Relaxed surfaces of IrPd4Li3Cd4In4 (Fm-3m)

Miller indices refer to the conventional cell with roughly a = 12.9 Å. A slab's termination, or an adsorbate's site, needn't be the most stable one. Unless it was free, the lattice is the bulk crystal's, which may come from another functional.

A (210) slab (32 Cd, 32 In, 8 Ir, 24 Li and 32 Pd atoms), relaxed in r2SCAN+rVV10 with the first 48 atoms held:
128
Lattice="12.9295 0 0 -6.4648 14.4556 0 0 0 25.2835" pbc="T T F"
Cd 4.864 0.744 10.842
Cd 8.065 0.744 10.842
In 4.836 7.945 10.832
In 8.094 7.945 10.832
In 1.629 0.706 10.854
In 11.301 0.706 10.854
Cd -1.6 7.958 10.87
Cd 1.6 7.958 10.87
Li 6.465 5.737 11.549
Li 0 5.827 11.594
Pd 3.232 5.782 11.572
Pd 9.697 5.782 11.572
Pd -3.232 13.01 11.572
Pd 0 13.01 11.572
Pd 3.232 13.01 11.572
Pd 6.465 13.01 11.572
In 1.629 3.62 12.311
Cd 4.864 3.607 12.273
Cd 8.065 3.607 12.273
In 11.301 3.62 12.311
Cd -1.6 10.82 12.301
Cd 1.6 10.82 12.301
In -4.836 10.859 12.289
In 4.836 10.859 12.289
Pd 3.232 1.446 13.017
Pd 9.697 1.446 13.017
Li 6.465 1.468 12.972
Li -3.182 8.673 13.017
Ir 0 8.673 13.017
Li 3.182 8.673 13.017
Ir 6.465 8.673 13.017
Li 0 1.423 13.062
Cd -1.6 6.526 13.733
Cd 1.6 6.526 13.733
In 4.836 6.488 13.745
In 8.094 6.488 13.745
In -1.629 13.727 13.723
In 1.629 13.727 13.723
Cd -4.864 13.74 13.761
Cd 4.864 13.74 13.761
Li 0 11.52 14.44
Pd 0 4.337 14.463
Pd 3.232 4.337 14.463
Pd 6.465 4.337 14.463
Pd 9.697 4.337 14.463
Pd -3.232 11.565 14.463
Pd 3.232 11.565 14.463
Li 6.465 11.609 14.485
Li 0 4.636 6.975
Li -3.634 11.826 6.963
Li 3.634 11.826 6.963
Li 6.465 4.688 7.149
Li 0 13.753 7.337
Li 6.465 13.838 7.347
Pd 3.144 4.049 7.555
Pd 9.785 4.049 7.555
Ir 6.465 11.209 7.606
Cd 4.798 9.135 7.718
Cd 8.131 9.135 7.718
In -1.716 9.159 7.824
In 1.716 9.159 7.824
Ir 0 11.131 7.818
In 1.466 2.011 7.903
In 11.464 2.011 7.903
Cd 4.957 2.009 8.013
Cd 7.973 2.009 8.013
Pd 3.167 0.063 8.703
Pd 9.763 0.063 8.703
Pd 0 7.164 8.732
Pd -3.199 7.153 8.781
Pd 3.199 7.153 8.781
Pd 6.465 7.212 8.815
In -1.57 5.042 9.393
In 1.57 5.042 9.393
Cd 4.874 5.042 9.39
Cd 8.055 5.042 9.39
Cd -4.876 12.37 9.376
In -1.714 12.393 9.353
In 1.714 12.393 9.353
Cd 4.876 12.37 9.376
Li 6.465 10.128 9.901
Li 3.251 2.876 10.017
Li 9.678 2.876 10.017
Pd -3.291 10.106 10.126
Li 0 10.131 10.13
Pd 3.291 10.106 10.126
Ir 6.465 2.913 10.158
Ir 0 2.896 10.313
Cd -1.587 9.349 15.109
Cd 1.587 9.349 15.109
In 4.805 9.37 15.115
In 8.124 9.37 15.115
Cd 1.576 2.155 15.197
In 4.908 2.197 15.211
In 8.021 2.197 15.211
Cd 11.354 2.155 15.197
Ir 0 14.307 15.794
Pd 3.277 7.14 15.934
Pd 9.652 7.14 15.934
Li 0 7.178 15.873
Li -3.175 14.415 15.86
Li 3.175 14.415 15.86
Ir 6.465 14.423 15.933
Li 6.465 7.188 15.971
In -1.705 5.011 16.754
In 1.705 5.011 16.754
Cd 4.901 4.988 16.776
Cd 8.028 4.988 16.776
Cd -4.898 12.3 16.78
In -1.597 12.278 16.844
In 1.597 12.278 16.844
Cd 4.898 12.3 16.78
Pd 6.465 10.023 17.118
Pd -3.224 10.165 17.129
Pd 3.224 10.165 17.129
Pd 3.255 2.805 17.282
Pd 9.674 2.805 17.282
Pd 0 10.064 17.286
Li 0 2.897 17.611
Cd 1.728 0.64 17.934
Cd 11.201 0.64 17.934
In 4.98 0.853 18.022
In 7.95 0.853 18.022
In -1.717 8.107 18.022
In 1.717 8.107 18.022
Cd 4.84 8.063 18.1
Cd 8.089 8.063 18.1
Li 6.465 3.322 18.628
